Relaxed structures: I41/amd YSi2(103) on P-3m1 HfS2(0001)

4 cells of YSi2(103) on 13 of HfS2(0001), with [31-1] along [5-4-10]; the film is strained by +0.5% and −0.7% in the plane and +0.4% along its normal. The learned potential PET-MAD placed the film on the substrate, for up to three pairs of terminations. DFT then relaxed up to 6 Å on each side of the interface, with the rest of the substrate held and the rest of the film rigid, and the same atoms of each slab alone.

The interface (52 Hf, 104 S, 64 Si and 32 Y atoms), relaxed in r2SCAN+rVV10:
252
Lattice="-1.8149 9.4306 0 -14.5193 -6.287 0 0 0 48" pbc="T T F"
S -12.706 -5.247 6.886
S -14.521 -2.104 6.886
S -10.891 -2.104 6.886
S -7.261 -2.104 6.886
S -12.706 1.04 6.886
S -9.076 1.04 6.886
S -5.446 1.04 6.886
S -1.817 1.04 6.886
S -10.891 4.183 6.886
S -7.261 4.183 6.886
S -3.632 4.183 6.886
S -5.446 7.327 6.886
S -1.817 7.327 6.886
Hf -12.71 -3.157 8.321
Hf -9.08 -3.157 8.321
Hf -14.525 -0.014 8.321
Hf -10.895 -0.014 8.321
Hf -7.265 -0.014 8.321
Hf -3.635 -0.014 8.321
Hf -12.71 3.13 8.321
Hf -9.08 3.13 8.321
Hf -5.45 3.13 8.321
Hf -1.82 3.13 8.321
Hf -7.265 6.273 8.321
Hf -3.635 6.273 8.321
Hf -1.82 9.417 8.321
S -14.523 -4.199 9.756
S -10.893 -4.199 9.756
S -12.708 -1.055 9.756
S -9.078 -1.055 9.756
S -5.448 -1.055 9.756
S -14.523 2.088 9.756
S -10.893 2.088 9.756
S -7.263 2.088 9.756
S -3.633 2.088 9.756
S -9.078 5.232 9.756
S -5.448 5.232 9.756
S -1.818 5.232 9.756
S -3.633 8.375 9.756
S -12.704 -5.239 12.767
S -14.519 -2.096 12.767
S -10.889 -2.096 12.767
S -7.26 -2.096 12.767
S -12.704 1.048 12.767
S -9.075 1.048 12.767
S -5.445 1.048 12.767
S -1.815 1.048 12.767
S -10.889 4.191 12.767
S -7.26 4.191 12.767
S -3.63 4.191 12.767
S -5.445 7.335 12.767
S -1.815 7.335 12.767
Hf -12.704 -3.144 14.203
Hf -9.075 -3.143 14.203
Hf -14.519 0 14.203
Hf -10.889 0 14.203
Hf -7.26 0 14.203
Hf -3.63 0 14.203
Hf 0 0 14.203
Hf -12.704 3.143 14.203
Hf -9.075 3.143 14.203
Hf -5.445 3.143 14.203
Hf -1.815 3.143 14.203
Hf -7.26 6.287 14.203
Hf -3.63 6.287 14.203
S -14.519 -4.191 15.639
S -10.889 -4.191 15.639
S -12.704 -1.048 15.639
S -9.075 -1.048 15.639
S -5.445 -1.048 15.639
S -14.519 2.096 15.639
S -10.889 2.096 15.639
S -7.26 2.096 15.639
S -3.63 2.096 15.639
S -9.075 5.239 15.639
S -5.445 5.239 15.639
S -1.815 5.239 15.639
S -3.63 8.383 15.639
S -12.704 -5.239 18.652
S -14.519 -2.096 18.652
S -10.889 -2.096 18.652
S -7.26 -2.096 18.652
S -12.704 1.048 18.652
S -9.075 1.048 18.652
S -5.445 1.048 18.652
S -1.815 1.048 18.652
S -10.889 4.191 18.652
S -7.26 4.191 18.652
S -3.63 4.191 18.652
S -5.445 7.335 18.652
S -1.815 7.335 18.652
Hf -12.704 -3.144 20.088
Hf -9.075 -3.143 20.088
Hf -14.519 0 20.088
Hf -10.889 0 20.088
Hf -7.26 0 20.088
Hf -3.63 0 20.088
Hf 0 0 20.088
Hf -12.704 3.143 20.088
Hf -9.075 3.143 20.088
Hf -5.445 3.143 20.088
Hf -1.815 3.143 20.088
Hf -7.26 6.287 20.088
Hf -3.63 6.287 20.088
S -14.519 -4.191 21.524
S -10.889 -4.191 21.524
S -12.704 -1.048 21.524
S -9.075 -1.048 21.524
S -5.445 -1.048 21.524
S -14.519 2.096 21.524
S -10.889 2.096 21.524
S -7.26 2.096 21.524
S -3.63 2.096 21.524
S -9.075 5.239 21.524
S -5.445 5.239 21.524
S -1.815 5.239 21.524
S -3.63 8.383 21.524
S -10.938 -2.092 24.449
S -7.255 -2.107 24.4
S -9.092 1.094 24.413
S -5.438 1.083 24.433
S -7.271 4.185 24.449
S -12.716 -5.237 24.504
S -12.765 1.06 24.499
S -1.827 1.061 24.492
S -10.924 4.172 24.453
S -3.616 4.215 24.522
S -5.41 7.326 24.485
S -14.526 -2.05 24.551
S -1.82 7.302 24.554
Hf -9.078 -3.143 25.833
Hf -10.889 0.032 25.823
Hf -7.262 0.005 25.788
Hf -12.698 -3.153 25.917
Hf -3.651 -0.005 25.887
Hf -0.02 -0.009 25.934
Hf -1.816 3.139 25.926
Hf -12.714 3.155 25.945
Hf -9.098 3.166 25.886
Hf -5.469 3.162 25.889
Hf -7.275 6.289 25.861
Hf -14.523 0.026 26.014
Hf -3.655 6.293 25.99
S -9.062 -1.038 27.233
S -5.489 -1.038 27.297
S -9.093 5.264 27.317
S -14.521 -4.195 27.35
S -10.863 -4.167 27.375
S -12.633 -1.001 27.436
S -14.54 2.123 27.412
S -10.88 2.079 27.36
S -7.305 2.067 27.367
S -3.699 2.098 27.374
S -5.496 5.229 27.367
S -3.675 8.402 27.397
S -1.81 5.194 27.51
Si -9.406 -1.529 29.837
Si -13.095 -3.165 29.91
Si -5.745 -0.009 29.869
Si -2.082 1.578 29.938
Y -12.062 -0.45 30.448
Si -13.332 2.639 30.428
Si -9.717 4.205 30.423
Si -6.105 5.838 30.443
Y -8.375 1.181 30.526
Y -4.747 2.682 30.496
Y -1.192 4.333 30.525
Si -2.455 7.391 30.475
Si -14.728 0.861 31.071
Si -11.097 2.421 31.086
Si -7.46 4.02 31.056
Si -3.858 5.589 31.053
Y -10.542 -3.986 31.256
Y -6.916 -2.409 31.325
Y -14.148 -5.582 31.38
Y -3.258 -0.84 31.35
Si -13.221 -2.716 32.127
Si -9.592 -1.141 32.097
Si -5.944 0.436 32.112
Si -2.316 2.002 32.148
Si -14.091 -0.631 32.813
Si -10.458 0.931 32.815
Si -6.827 2.521 32.803
Si -3.217 4.09 32.806
Si -12.51 -4.365 33.616
Si -8.896 -2.79 33.593
Si -5.268 -1.224 33.611
Si -1.632 0.346 33.643
Y -13.111 2.134 33.602
Y -9.482 3.701 33.598
Y -5.863 5.276 33.602
Y -2.225 6.85 33.602
Si -15.756 3.363 34.346
Si -12.122 4.928 34.319
Si -8.511 6.504 34.331
Si -4.883 8.068 34.34
Y -11.564 -1.569 34.404
Y -7.934 0 34.397
Y -4.308 1.572 34.406
Y -0.671 3.146 34.419
Si -14.226 -0.345 35.129
Si -10.597 1.227 35.129
Si -6.967 2.799 35.129
Si -3.337 4.371 35.129
Si -15.083 1.697 35.88
Si -11.454 3.269 35.88
Si -7.824 4.84 35.88
Si -4.194 6.412 35.88
Y -12.319 -4.904 36.595
Y -8.69 -3.332 36.595
Si -13.541 -2.003 36.63
Y -5.06 -1.761 36.595
Si -9.911 -0.431 36.63
Y -1.43 -0.189 36.595
Si -6.281 1.141 36.63
Si -2.651 2.713 36.63
Si -14.98 -3.668 37.374
Si -11.35 -2.096 37.374
Si -7.72 -0.524 37.374
Y -12.563 0.792 37.399
Si -4.09 1.048 37.374
Y -8.933 2.364 37.399
Y -5.303 3.936 37.399
Y -1.673 5.508 37.399
Si -15.249 2.058 38.148
Si -11.619 3.63 38.148
Si -7.989 5.202 38.148
Si -4.36 6.774 38.148
Si -14.308 -5.284 38.91
Si -10.678 -3.712 38.91
Si -7.048 -2.14 38.91
Si -3.419 -0.569 38.91
Y -13.354 -2.468 39.708
Y -9.724 -0.897 39.708
Y -6.094 0.675 39.708
Y -2.464 2.247 39.708
Si -14.577 0.485 39.784
Si -10.947 2.057 39.784
Si -7.317 3.628 39.784
Si -3.687 5.2 39.784
Y -13.645 3.354 40.329
Y -10.015 4.926 40.329
Y -6.385 6.498 40.329
Y -2.756 8.07 40.329
Si -12.381 0.379 40.611
Si -8.751 1.951 40.611
Si -5.121 3.523 40.611
Si -1.492 5.095 40.611
Si -14.457 -4.961 41.168
Si -10.827 -3.389 41.168
Si -7.197 -1.818 41.168
Si -3.568 -0.246 41.168

The strained slab of I41/amd YSi2(103) alone (64 Si and 32 Y atoms), relaxed in r2SCAN+rVV10:
96
Lattice="-1.8149 9.4306 0 -14.5193 -6.287 0 0 0 25.6" pbc="T T F"
Si -13.067 -3.037 7.16
Si -9.437 -1.465 7.16
Si -5.807 0.106 7.16
Si -2.177 1.678 7.16
Si -13.352 2.67 7.7
Si -9.722 4.241 7.7
Si -6.092 5.813 7.7
Si -2.462 7.385 7.7
Y -12.07 -0.35 8.012
Y -8.44 1.222 8.012
Y -4.81 2.793 8.012
Y -1.18 4.365 8.012
Si -14.756 0.926 8.417
Si -11.127 2.498 8.418
Si -7.497 4.069 8.418
Si -3.867 5.641 8.418
Y -14.177 -5.516 8.629
Y -10.547 -3.945 8.629
Y -6.918 -2.373 8.629
Y -3.288 -0.801 8.629
Si -13.223 -2.688 9.407
Si -9.594 -1.116 9.407
Si -5.964 0.455 9.407
Si -2.334 2.027 9.407
Si -14.112 -0.59 10.143
Si -10.482 0.982 10.143
Si -6.853 2.554 10.143
Si -3.223 4.125 10.143
Si -12.537 -4.329 10.919
Si -8.907 -2.757 10.919
Si -5.277 -1.185 10.919
Si -1.647 0.386 10.919
Y -13.137 2.18 10.91
Y -9.508 3.752 10.91
Y -5.878 5.324 10.91
Y -2.248 6.896 10.91
Si -13.964 -6.029 11.636
Si -10.334 -4.457 11.636
Si -6.705 -2.885 11.636
Si -3.075 -1.313 11.636
Y -11.575 -1.54 11.715
Y -7.945 0.032 11.715
Y -4.315 1.603 11.715
Y -0.685 3.175 11.714
Si -14.242 -0.303 12.441
Si -10.612 1.269 12.441
Si -6.983 2.841 12.441
Si -3.353 4.413 12.441
Si -15.099 1.739 13.192
Si -11.469 3.311 13.192
Si -7.84 4.883 13.192
Si -4.21 6.454 13.192
Y -12.335 -4.862 13.907
Y -8.706 -3.29 13.907
Si -13.556 -1.961 13.942
Y -5.076 -1.719 13.907
Si -9.927 -0.389 13.942
Y -1.446 -0.147 13.907
Si -6.297 1.183 13.942
Si -2.667 2.755 13.942
Si -14.995 -3.626 14.686
Si -11.366 -2.054 14.686
Si -7.736 -0.482 14.686
Y -12.579 0.834 14.71
Si -4.106 1.09 14.686
Y -8.949 2.406 14.71
Y -5.319 3.978 14.71
Y -1.689 5.55 14.71
Si -15.265 2.1 15.46
Si -11.635 3.672 15.46
Si -8.005 5.244 15.46
Si -4.375 6.816 15.46
Si -14.324 -5.242 16.222
Si -10.694 -3.67 16.222
Si -7.064 -2.098 16.222
Si -3.434 -0.527 16.222
Y -13.37 -2.426 17.02
Y -9.74 -0.854 17.02
Y -6.11 0.717 17.02
Y -2.48 2.289 17.02
Si -14.593 0.527 17.095
Si -10.963 2.099 17.095
Si -7.333 3.67 17.095
Si -3.703 5.242 17.095
Y -13.661 3.396 17.64
Y -10.031 4.968 17.64
Y -6.401 6.54 17.64
Y -2.771 8.112 17.64
Si -12.397 0.422 17.923
Si -8.767 1.993 17.923
Si -5.137 3.565 17.923
Si -1.507 5.137 17.923
Si -14.473 -4.919 18.479
Si -10.843 -3.347 18.479
Si -7.213 -1.776 18.479
Si -3.583 -0.204 18.479
